Relaxed structures from a DFT study of these cases:
- an N vacancy with added H near the interface of Si3N4 on Si(001)
- an N vacancy near the interface of Si3N4 on Si(001)

They can include metastable forms and reference structures, such as a clean host or a free molecule. Learned potentials proposed many of the starting structures, and made any amorphous part.

A periodic cell (H19N71Si163), relaxed in r2SCAN:
253
Lattice="11.5491 0 0 0 11.5491 0 0.5542 0.4135 28.1478" pbc="T T T"
N 6.841 3.523 0.02
Si 6.55 8.944 0.041
N 11.383 5.02 0.078
N 6.546 10.631 0.119
H 0.081 5.988 0.243
N 4.021 3.928 0.456
N 4.148 0.22 0.568
Si 9.701 0.446 0.794
Si 9.91 4.55 0.976
Si 9.703 8.452 0.973
Si 2.463 3.458 1.138
Si 5.623 3.795 1.208
Si 2.542 11.518 1.237
Si 2.808 7.726 1.326
Si 5.638 11.413 1.407
Si 5.202 7.833 1.547
Si 9.96 2.363 2.212
Si 2.116 5.665 2.338
Si 9.76 6.382 2.375
Si 5.876 5.806 2.503
Si 9.621 10.198 2.48
Si 5.984 1.917 2.572
Si 2.16 9.639 2.577
Si 2.262 1.807 2.702
Si 5.712 9.68 2.927
Si 8.03 2.166 3.719
Si 0.18 6.061 3.696
Si 0.197 2.153 3.783
Si 7.865 6.05 3.768
Si 0.095 9.889 3.763
Si 3.959 5.776 3.883
Si 7.819 9.852 3.953
Si 4.142 1.936 4.052
Si 3.838 9.74 4.22
Si 0.186 4.115 5.104
Si 7.93 4.083 5.113
Si 0.169 7.932 5.137
Si 0.167 0.231 5.188
Si 7.894 0.277 5.222
Si 7.852 7.889 5.238
Si 4.049 3.934 5.299
Si 3.951 7.705 5.316
Si 4.007 0.129 5.492
Si 9.834 4.069 6.509
Si 9.813 7.869 6.546
Si 9.813 0.192 6.594
Si 2.067 4.042 6.561
Si 6.024 4.043 6.559
Si 5.933 7.848 6.597
Si 2.025 7.856 6.61
Si 2.015 0.213 6.685
Si 6.016 0.198 6.682
Si 9.823 2.164 7.91
Si 9.826 5.96 7.927
Si 9.819 9.782 7.941
Si 2.047 2.165 7.983
Si 5.987 2.16 7.978
Si 2.065 5.943 7.959
Si 5.978 5.944 7.959
Si 2.077 9.779 7.97
Si 5.982 9.768 7.97
Si 4.019 2.171 9.292
Si 7.925 2.169 9.31
Si 11.697 2.167 9.346
Si 11.722 5.948 9.334
Si 4.021 5.973 9.288
Si 7.905 5.965 9.303
Si 4.03 9.791 9.3
Si 7.902 9.758 9.328
Si 11.727 9.762 9.346
Si 4.034 0.202 10.59
Si 7.913 0.202 10.591
Si 11.732 0.193 10.621
Si 4.016 4.085 10.681
Si 7.901 4.087 10.709
Si 11.731 4.078 10.74
Si 7.909 7.84 10.724
Si 11.745 7.837 10.74
Si 4.036 7.869 10.697
Si 5.974 0.241 11.908
Si 2.121 0.227 11.952
Si 5.94 4.101 12.038
Si 9.816 11.693 11.962
Si 2.127 4.102 12.095
Si 9.815 4.097 12.091
Si 9.824 7.815 12.112
Si 2.135 7.859 12.116
Si 5.962 7.851 12.074
Si 2.164 2.124 13.35
Si 5.916 2.138 13.305
Si 9.821 2.081 13.26
Si 2.1 9.884 13.329
Si 6.036 9.884 13.254
Si 9.832 9.792 13.366
Si 5.92 5.947 13.534
Si 9.832 5.947 13.594
Si 2.166 5.96 13.593
Si 7.881 2.022 14.538
Si 4.104 10.023 14.524
Si 11.739 2.059 14.587
Si 7.902 9.77 14.692
Si 11.744 9.844 14.737
Si 4.058 2.219 14.772
Si 7.837 5.866 14.912
Si 11.795 5.97 14.989
Si 4.072 5.983 15.079
Si 4.142 8.264 15.973
Si 7.916 11.742 15.971
Si 11.671 0.247 16.061
Si 4.08 0.269 16.057
Si 7.898 3.756 16.065
Si 11.76 3.828 16.091
Si 7.79 7.883 16.142
Si 0.324 8.034 16.247
Si 4.069 3.894 16.503
H 9.614 9.802 17.171
Si 2.097 0.35 17.325
Si 9.824 3.174 17.273
Si 9.765 8.309 17.293
Si 9.735 0.713 17.387
Si 2.389 8.77 17.41
Si 6.056 11.709 17.377
Si 5.926 8.545 17.469
Si 6.198 3.238 17.631
Si 1.96 3.311 17.591
N 6.083 10.147 18.18
N 2.102 10.351 18.283
N 6.277 1.565 18.446
N 2.802 7.46 18.511
N 5.671 7.393 18.748
H 6.415 6.707 18.845
H 11.615 7.147 18.817
H 0.402 0.837 18.944
N 9.791 4.004 18.858
H 6.818 10.1 18.901
N 1.375 4.348 18.972
N 6.663 4.332 18.951
N 4.032 5.106 19.42
Si 4.19 6.842 19.397
Si 1.369 7.336 19.479
N 11.056 9.906 19.508
Si 9.79 8.662 19.602
Si 9.783 11.116 19.563
Si 8.232 4.051 19.686
Si 11.324 4.134 19.737
Si 1.192 10.178 19.793
N 8.607 9.934 20.052
Si 6.396 1.681 20.211
Si 5.372 4.295 20.178
Si 2.486 4.878 20.234
Si 11.844 1.085 20.418
N 1.621 8.729 20.491
N 7.8 2.614 20.64
N 11.846 2.743 20.634
N 5.085 2.699 20.694
N 1.742 6.323 20.752
N 10.259 0.56 20.852
H 3.955 10.263 20.878
N 9.289 7.708 20.985
H 6.072 8.645 21.043
N 1.458 11.467 20.973
H 9.651 1.326 21.137
N 8.394 5.034 21.1
N 10.974 5.015 21.238
N 4.139 7.167 21.177
N 5.968 0.539 21.488
Si 2.551 7.724 21.498
H 6.497 5.798 21.602
Si 8.297 9.142 21.593
N 5.771 5.094 21.662
Si 9.619 6.113 21.681
N 3.066 4.36 21.796
N 6.571 9.17 21.762
N 3.956 10.388 21.892
Si 11.202 3.465 22.043
Si 8.242 3.596 22.026
Si 4.864 1.775 22.146
Si 4.266 5.697 22.201
Si 5.673 10.551 22.29
Si 2.625 11.45 22.293
N 3.154 1.554 22.366
N 9.731 2.815 22.438
H 11.566 8.754 22.476
Si 2.488 3.087 22.823
H 10.996 11.465 22.821
N 11.288 7.953 23.032
N 2.383 8.079 23.09
N 0.796 3.005 23.193
N 8.938 9.507 23.215
N 9.298 6.379 23.421
N 7.924 3.799 23.743
N 5.422 2.013 23.805
Si 9.803 8.061 23.824
N 10.88 11.473 23.835
N 8.201 0.927 23.857
Si 9.054 2.414 23.942
N 4.204 5.933 23.906
Si 1.086 7.413 23.914
N 2.105 10.822 23.868
N 6.03 10.805 23.999
N 1.345 5.769 24.063
H 4.431 7.902 24.231
Si 9.208 11.056 24.171
Si 2.655 9.217 24.326
Si 6.566 0.862 24.439
N 3.06 3.513 24.362
H 0.582 5.256 24.496
Si 8.374 5.315 24.488
Si 2.809 5.188 24.732
N 4.288 8.796 24.694
Si 11.96 2.723 24.828
Si 0.781 11.514 24.799
N 7.03 6.299 24.884
Si 5.483 5.627 25.009
N 10.252 2.493 25.086
Si 4.447 2.78 25.057
N 1.386 8.399 25.321
Si 5.54 9.751 25.286
N 1.266 1.471 25.538
N 10.083 8.38 25.55
N 5.219 4.125 25.778
N 8.788 10.819 25.849
N 11.934 4.073 25.882
N 9.104 4.876 26.018
N 6.561 0.996 26.183
N 11.882 10.685 26.169
N 3.906 1.718 26.306
Si 10.298 3.715 26.254
N 6.967 8.828 26.284
Si 11.653 9.008 26.269
Si 6.751 7.065 26.445
Si 8.807 9.209 26.352
N 2.796 5.326 26.472
N 4.733 10.565 26.52
N 5.176 6.504 26.562
Si 2.288 1.705 26.938
Si 5.02 0.622 26.994
H 4.021 10.026 26.995
Si 7.99 11.926 27.024
Si 1.399 4.564 27.145
Si 4.424 5.049 27.059
H 10.271 3.258 27.641
Si 8.568 5.076 27.684
N 7.772 6.574 27.691
Si 11.992 11.051 27.841
N 9.029 1.316 27.888
N 2.039 3.174 27.931
H 2.982 8.329 28.043
N 11.598 9.214 28.04
N 2.027 11.874 27.999
H 7.732 2.969 28.112
H 8.364 7.305 28.075
N 8.832 8.99 28.063

A periodic cell (H19N71Si163, charge +1, net moment 1 μB), relaxed in r2SCAN:
253
Lattice="11.5491 0 0 0 11.5491 0 0.5542 0.4135 28.1478" pbc="T T T"
N 6.828 3.503 0.024
N 11.38 4.999 0.052
Si 6.545 8.927 0.053
N 6.548 10.617 0.128
H 0.076 5.97 0.209
N 4.013 3.922 0.456
N 4.151 0.22 0.576
Si 9.702 0.438 0.794
Si 9.918 4.527 0.967
Si 9.7 8.436 0.987
Si 2.452 3.453 1.132
Si 5.615 3.789 1.211
Si 2.544 11.519 1.245
Si 2.804 7.731 1.33
Si 5.641 11.409 1.414
Si 5.196 7.829 1.556
Si 9.967 2.359 2.212
Si 2.115 5.67 2.337
Si 9.766 6.366 2.368
Si 5.877 5.804 2.504
Si 9.623 10.197 2.48
Si 5.986 1.919 2.577
Si 2.162 9.644 2.584
Si 2.261 1.814 2.704
Si 5.715 9.68 2.933
Si 8.036 2.183 3.715
Si 0.184 6.074 3.699
Si 0.202 2.17 3.787
Si 7.87 6.061 3.765
Si 0.098 9.905 3.767
Si 3.96 5.79 3.883
Si 7.823 9.869 3.954
Si 4.142 1.957 4.051
Si 3.84 9.757 4.223
Si 0.195 4.136 5.111
Si 7.939 4.101 5.112
Si 0.176 7.95 5.14
Si 0.174 0.253 5.188
Si 7.902 0.3 5.215
Si 7.864 7.907 5.233
Si 4.056 3.954 5.301
Si 3.958 7.723 5.317
Si 4.01 0.153 5.486
Si 9.84 4.1 6.512
Si 9.82 7.899 6.549
Si 9.821 0.226 6.588
Si 2.079 4.074 6.568
Si 6.034 4.073 6.555
Si 2.036 7.884 6.615
Si 5.945 7.882 6.59
Si 2.024 0.247 6.683
Si 6.022 0.237 6.667
Si 9.833 2.195 7.909
Si 5.997 5.982 7.949
Si 9.834 5.993 7.933
Si 9.828 9.823 7.934
Si 2.064 2.198 7.987
Si 5.997 2.192 7.972
Si 2.087 5.977 7.971
Si 2.09 9.818 7.966
Si 5.995 9.815 7.952
Si 4.039 2.214 9.295
Si 7.932 2.207 9.305
Si 11.709 2.21 9.342
Si 0.185 5.99 9.333
Si 4.058 6.022 9.293
Si 7.911 6.012 9.309
Si 0.189 9.813 9.336
Si 4.051 9.849 9.288
Si 7.909 9.824 9.313
Si 4.058 0.25 10.599
Si 11.746 0.241 10.619
Si 7.924 0.254 10.606
Si 4.064 4.132 10.683
Si 7.907 4.121 10.7
Si 11.746 4.121 10.736
Si 4.072 7.938 10.686
Si 7.908 7.917 10.7
Si 11.758 7.891 10.725
Si 2.138 0.287 11.948
Si 5.991 0.297 11.938
Si 9.838 0.211 11.97
Si 5.977 4.13 12.073
Si 9.817 4.145 12.072
Si 2.164 4.176 12.064
Si 2.163 7.928 12.079
Si 5.987 7.947 12.085
Si 9.82 7.896 12.072
Si 9.848 2.147 13.275
Si 2.22 2.207 13.316
Si 2.118 9.937 13.315
Si 6.067 9.972 13.323
Si 5.958 2.164 13.379
Si 9.841 9.854 13.359
Si 2.193 6.043 13.547
Si 5.958 6.027 13.502
Si 9.796 6.029 13.518
Si 11.812 2.22 14.546
Si 7.947 2.045 14.618
Si 4.091 10.079 14.557
Si 11.764 9.886 14.716
Si 4.051 2.275 14.816
Si 11.759 6.101 14.842
Si 7.964 9.869 14.757
Si 7.85 5.965 14.906
Si 4.115 6.058 15.017
Si 11.739 0.365 15.932
Si 11.729 4.056 15.99
Si 4.157 8.288 15.969
Si 8.073 0.246 16.14
Si 4.116 0.322 16.125
Si 7.876 3.852 16.052
Si 7.821 7.97 16.176
Si 11.825 8.044 16.211
Si 4.107 4.03 16.469
Si 9.842 3.388 17.205
H 9.727 9.895 17.34
Si 2.045 11.593 17.276
Si 10.035 0.991 17.411
Si 9.775 8.389 17.376
Si 2.334 8.575 17.358
Si 6.113 11.725 17.408
Si 1.937 3.85 17.468
Si 5.926 8.572 17.483
Si 6.195 3.281 17.639
N 1.909 10.144 18.216
N 6.062 10.169 18.22
N 6.258 1.6 18.435
N 2.791 7.34 18.5
H 1.537 1.185 18.568
N 5.664 7.379 18.718
N 9.77 4.118 18.826
H 6.454 6.767 18.9
H 11.649 7.243 18.913
N 6.651 4.349 18.971
N 1.326 4.546 18.993
H 6.745 10.112 18.987
N 10.572 0.623 19.08
N 4.024 5.073 19.449
Si 4.212 6.8 19.392
Si 1.419 7.316 19.56
Si 8.221 4.043 19.683
Si 11.286 4.205 19.715
Si 9.713 8.617 19.713
Si 1.168 10.062 19.838
Si 0.522 1.176 19.85
N 11.052 9.695 19.961
Si 6.4 1.654 20.203
Si 5.37 4.26 20.203
N 8.604 9.957 20.224
Si 9.964 11.013 20.227
Si 2.479 4.907 20.289
N 11.816 2.703 20.46
N 1.853 8.733 20.495
N 7.816 2.564 20.58
N 5.087 2.661 20.692
H 3.941 10.217 20.846
N 1.376 11.517 20.8
N 1.764 6.34 20.864
N 9.151 7.617 21.028
N 8.404 4.945 21.137
N 4.209 7.124 21.187
N 10.969 4.938 21.267
H 5.91 8.429 21.321
N 5.968 0.501 21.479
H 10.026 11.747 21.497
Si 2.652 7.715 21.551
N 5.785 5.026 21.693
H 6.549 5.69 21.655
Si 9.596 6.042 21.73
Si 8.203 9.047 21.688
N 3.082 4.327 21.803
N 6.485 9.11 21.819
N 3.907 10.385 21.853
Si 11.2 3.31 21.96
Si 8.298 3.466 21.997
Si 4.867 1.739 22.14
Si 4.298 5.648 22.221
Si 2.572 11.455 22.225
N 3.145 1.529 22.318
Si 5.627 10.529 22.299
N 9.758 2.618 22.377
H 11.531 8.739 22.493
Si 2.493 3.054 22.813
H 11.028 11.355 22.861
N 11.276 7.912 23.023
N 0.804 2.929 23.126
N 2.404 8.061 23.12
N 8.901 9.427 23.27
N 9.32 6.312 23.46
N 7.997 3.713 23.709
N 5.411 1.988 23.797
N 2.049 10.806 23.795
N 8.194 0.862 23.868
Si 9.096 2.318 23.918
N 4.207 5.904 23.912
Si 1.088 7.39 23.907
Si 9.807 7.998 23.86
N 10.858 11.406 23.86
N 1.351 5.747 24.041
N 5.991 10.794 24.005
Si 9.185 10.992 24.2
H 4.394 7.877 24.291
Si 2.639 9.219 24.331
Si 6.557 0.838 24.446
N 3.046 3.479 24.356
H 0.576 5.226 24.44
Si 8.385 5.229 24.496
Si 2.804 5.162 24.727
N 4.269 8.793 24.713
Si 11.986 2.698 24.788
Si 0.77 11.492 24.804
N 7.044 6.229 24.879
Si 5.487 5.59 25.013
N 10.288 2.44 25.06
Si 4.438 2.75 25.056
N 1.372 8.389 25.312
Si 5.534 9.733 25.302
N 1.28 1.446 25.52
N 10.09 8.345 25.575
N 11.946 4.047 25.842
N 5.21 4.091 25.777
N 8.789 10.782 25.877
N 9.101 4.788 26.024
N 6.561 0.975 26.186
Si 10.32 3.65 26.244
N 11.906 10.663 26.181
N 3.904 1.688 26.302
N 6.966 8.793 26.282
Si 11.653 8.989 26.285
Si 6.765 7.027 26.435
Si 8.804 9.171 26.372
N 2.795 5.31 26.46
N 4.739 10.545 26.544
N 5.185 6.476 26.552
Si 2.286 1.685 26.935
Si 5.022 0.606 27.004
H 4.033 10.004 27.026
Si 7.991 11.906 27.034
Si 1.395 4.542 27.122
Si 4.42 5.029 27.056
H 10.349 3.214 27.638
Si 8.573 5.031 27.682
N 7.796 6.539 27.67
N 9.032 1.308 27.882
N 2.038 3.16 27.918
Si 11.996 11.038 27.853
H 2.984 8.339 28.046
N 2.029 11.864 28.006
H 7.71 2.945 28.119
H 8.366 7.271 28.083
N 8.824 8.962 28.081
N 11.594 9.203 28.052

A periodic cell (H19N71Si163, charge +1, net moment 1 μB), relaxed in r2SCAN:
253
Lattice="11.5491 0 0 0 11.5491 0 0.5542 0.4135 28.1478" pbc="T T T"
N 6.845 3.522 0.021
N 11.386 5.015 0.071
Si 6.561 8.944 0.057
N 6.552 10.633 0.12
H 0.1 5.976 0.256
N 4.027 3.926 0.465
N 4.157 0.216 0.574
Si 9.709 0.443 0.806
Si 9.919 4.545 0.979
Si 9.707 8.449 0.987
Si 2.468 3.458 1.147
Si 5.632 3.795 1.215
Si 2.551 11.517 1.247
Si 2.809 7.73 1.325
Si 5.647 11.414 1.416
Si 5.204 7.831 1.55
Si 9.965 2.363 2.217
Si 2.12 5.669 2.34
Si 9.762 6.379 2.376
Si 5.881 5.807 2.508
Si 9.622 10.199 2.486
Si 5.991 1.919 2.578
Si 2.162 9.638 2.581
Si 2.264 1.808 2.707
Si 5.715 9.679 2.932
Si 8.034 2.171 3.723
Si 0.182 6.064 3.698
Si 0.2 2.158 3.786
Si 7.867 6.054 3.773
Si 0.096 9.893 3.765
Si 3.962 5.781 3.885
Si 7.82 9.856 3.958
Si 4.144 1.943 4.053
Si 3.839 9.743 4.222
Si 0.185 4.12 5.106
Si 7.929 4.088 5.116
Si 0.166 7.937 5.138
Si 0.166 0.237 5.187
Si 7.893 0.284 5.221
Si 7.852 7.894 5.241
Si 4.048 3.94 5.3
Si 3.951 7.71 5.318
Si 4.003 0.136 5.487
Si 9.831 4.076 6.511
Si 9.811 7.877 6.55
Si 9.813 0.201 6.589
Si 2.064 4.049 6.561
Si 6.021 4.05 6.559
Si 2.022 7.864 6.61
Si 5.932 7.856 6.599
Si 2.013 0.222 6.68
Si 6.011 0.209 6.674
Si 9.818 2.169 7.908
Si 9.82 5.966 7.928
Si 9.813 9.796 7.937
Si 2.042 2.172 7.98
Si 5.979 2.166 7.974
Si 2.06 5.951 7.957
Si 5.974 5.952 7.959
Si 2.07 9.791 7.965
Si 5.974 9.784 7.962
Si 4.012 2.178 9.288
Si 7.916 2.173 9.304
Si 11.691 2.175 9.342
Si 4.015 5.983 9.284
Si 7.899 5.973 9.305
Si 11.716 5.957 9.331
Si 4.023 9.807 9.294
Si 7.892 9.786 9.316
Si 11.721 9.778 9.341
Si 4.023 0.213 10.593
Si 7.901 0.218 10.603
Si 11.722 0.205 10.623
Si 4.008 4.092 10.673
Si 7.891 4.084 10.7
Si 11.722 4.085 10.733
Si 4.026 7.885 10.685
Si 7.893 7.871 10.697
Si 11.735 7.852 10.728
Si 5.957 0.256 11.921
Si 2.109 0.239 11.956
Si 5.93 4.104 12.029
Si 9.81 11.713 11.971
Si 2.119 4.111 12.085
Si 9.803 4.097 12.079
Si 9.8 7.849 12.077
Si 2.125 7.876 12.101
Si 5.955 7.879 12.053
Si 9.826 2.095 13.282
Si 5.89 2.153 13.323
Si 2.084 9.893 13.329
Si 6.013 9.897 13.264
Si 2.155 2.14 13.352
Si 9.823 9.805 13.364
Si 5.923 5.969 13.489
Si 9.78 5.979 13.528
Si 2.151 5.976 13.567
Si 7.869 2.037 14.536
Si 4.077 10.034 14.54
Si 11.753 2.082 14.621
Si 7.891 9.774 14.686
Si 11.732 9.851 14.743
Si 4.022 2.237 14.802
Si 7.818 5.883 14.89
Si 11.726 6.012 14.888
Si 4.088 6.011 15.018
Si 11.681 3.935 16.031
Si 4.133 8.247 15.962
Si 7.904 11.748 15.956
Si 4.076 0.275 16.081
Si 11.704 0.252 16.086
Si 7.87 3.776 16.059
Si 7.767 7.888 16.138
Si 11.837 7.996 16.214
Si 4.076 3.988 16.466
H 9.615 9.793 17.187
Si 9.736 0.734 17.344
Si 9.804 3.205 17.262
Si 9.746 8.294 17.285
Si 2.347 8.584 17.391
Si 2.117 11.643 17.382
Si 6.057 11.709 17.382
Si 1.915 3.788 17.482
Si 5.904 8.543 17.467
Si 6.18 3.254 17.634
N 6.07 10.146 18.186
N 2.099 10.128 18.276
N 6.269 1.573 18.446
H 2.076 1.141 18.459
N 2.747 7.359 18.56
N 5.643 7.381 18.739
H 6.388 6.695 18.829
N 9.786 4.012 18.864
H 11.569 7.167 18.933
H 6.806 10.092 18.904
N 6.652 4.336 18.964
N 1.322 4.528 18.999
Si 4.18 6.817 19.414
N 4.018 5.084 19.453
N 11.069 9.903 19.493
Si 9.8 11.094 19.455
Si 1.343 7.292 19.573
Si 9.791 8.646 19.592
Si 8.223 4.059 19.684
Si 11.304 4.193 19.73
Si 1.194 10.103 19.78
N 8.638 9.949 20.048
Si 6.406 1.676 20.208
Si 5.369 4.286 20.199
Si 2.48 4.898 20.292
N 7.826 2.602 20.629
N 11.928 2.786 20.614
N 1.613 8.711 20.564
N 10.271 0.668 20.652
Si 11.86 1.146 20.73
N 5.103 2.69 20.71
H 9.63 1.46 20.78
N 1.747 6.322 20.869
H 3.991 10.275 20.855
N 1.448 11.465 20.937
N 9.298 7.715 20.986
H 6.096 8.64 21.039
N 8.398 5.033 21.101
N 10.97 5.034 21.243
N 4.159 7.159 21.192
N 5.986 0.531 21.489
Si 2.585 7.723 21.55
H 6.509 5.789 21.61
Si 8.319 9.153 21.591
N 5.785 5.084 21.677
Si 9.606 6.124 21.694
N 3.088 4.339 21.819
N 6.595 9.17 21.754
N 3.974 10.374 21.872
Si 8.266 3.589 22.019
Si 11.228 3.512 22.053
Si 4.889 1.766 22.156
Si 4.288 5.689 22.223
Si 5.699 10.544 22.294
Si 2.668 11.431 22.309
N 3.168 1.535 22.362
N 9.77 2.812 22.413
H 11.595 8.705 22.452
Si 2.517 3.074 22.842
H 11.079 11.201 22.86
N 11.307 7.938 23.049
N 2.412 8.066 23.135
N 0.817 2.971 23.177
N 8.966 9.512 23.206
N 9.298 6.383 23.425
N 7.958 3.786 23.73
N 8.22 0.923 23.846
N 5.434 2.007 23.811
Si 9.819 8.061 23.834
N 10.902 11.45 23.828
Si 9.085 2.401 23.924
N 4.215 5.922 23.921
Si 1.102 7.401 23.939
N 2.11 10.803 23.856
N 6.047 10.799 24
N 1.352 5.754 24.079
H 4.45 7.898 24.246
Si 9.217 11.051 24.176
Si 6.584 0.858 24.445
N 3.071 3.499 24.379
Si 2.672 9.202 24.366
Si 8.385 5.304 24.494
H 0.598 5.256 24.55
Si 2.821 5.179 24.747
N 4.311 8.793 24.706
Si 11.982 2.712 24.83
Si 0.801 11.505 24.815
N 7.041 6.286 24.887
Si 5.495 5.619 25.025
N 10.278 2.472 25.072
Si 4.464 2.772 25.075
N 1.396 8.392 25.346
Si 5.565 9.747 25.299
N 1.291 1.461 25.532
N 10.093 8.381 25.555
N 5.231 4.118 25.79
N 8.797 10.816 25.848
N 11.947 4.06 25.88
N 9.115 4.852 26.015
N 6.575 0.994 26.183
N 11.901 10.681 26.183
N 3.92 1.708 26.313
Si 10.309 3.691 26.254
N 6.98 8.824 26.281
Si 11.661 9.005 26.29
Si 6.765 7.061 26.45
Si 8.814 9.207 26.36
N 2.807 5.322 26.48
N 4.745 10.563 26.52
N 5.191 6.499 26.569
Si 2.304 1.699 26.949
Si 5.036 0.616 27.005
H 4.061 10.012 27.022
Si 8.002 11.925 27.031
Si 4.434 5.046 27.073
Si 1.408 4.557 27.151
H 10.289 3.232 27.638
Si 8.581 5.065 27.686
N 7.798 6.569 27.683
N 9.047 1.312 27.885
N 2.05 3.168 27.932
Si 12.003 11.05 27.859
H 2.987 8.335 28.041
N 2.039 11.87 28.005
H 7.734 2.967 28.117
H 8.382 7.299 28.081
N 8.84 8.992 28.068
N 11.603 9.214 28.053
